Relaxed crystal structures

KSrF3 (R3c), relaxed in r2SCAN:
{"group": "R3c", "cell": {"a": 6.447, "c": 16.204}, "sites": [["K", "6a", 0, 0, 0], ["Sr", "6a", 0, 0, 0.2223], ["F", "18b", 0.0731, 0.3581, 0.2923]]}

RbSnF3 (R3c), relaxed in r2SCAN:
{"group": "R3c", "cell": {"a": 7.022, "c": 15.003}, "sites": [["Rb", "6a", 0, 0, 0.247], ["Sn", "6a", 0, 0, -0.0071], ["F", "18b", 0.4407, 0.0986, 0.2412]]}

PbZrO3 (R-3c), relaxed in r2SCAN:
{"group": "R-3c", "cell": {"a": 5.864, "c": 14.259}, "sites": [["Pb", "6a", 0, 0, 0.25], ["Zr", "6b", 0, 0, 0], ["O", "18e", 0.4346, 0, 0.25]]}

PbZrO3 (R3c), relaxed in PBEsol:
{"group": "R3c", "cell": {"a": 5.843, "c": 14.427}, "sites": [["Pb", "6a", 0, 0, 0.286], ["Zr", "6a", 0, 0, 0.016], ["O", "18b", 0.4573, 0.0151, 0.251]]}

CsSnCl3 (R3c), relaxed in r2SCAN:
{"group": "R3c", "cell": {"a": 8.339, "c": 17.618}, "sites": [["Cs", "6a", 0, 0, 0.247], ["Sn", "6a", 0, 0, 0.0022], ["Cl", "18b", 0.4523, 0.055, 0.2523]]}
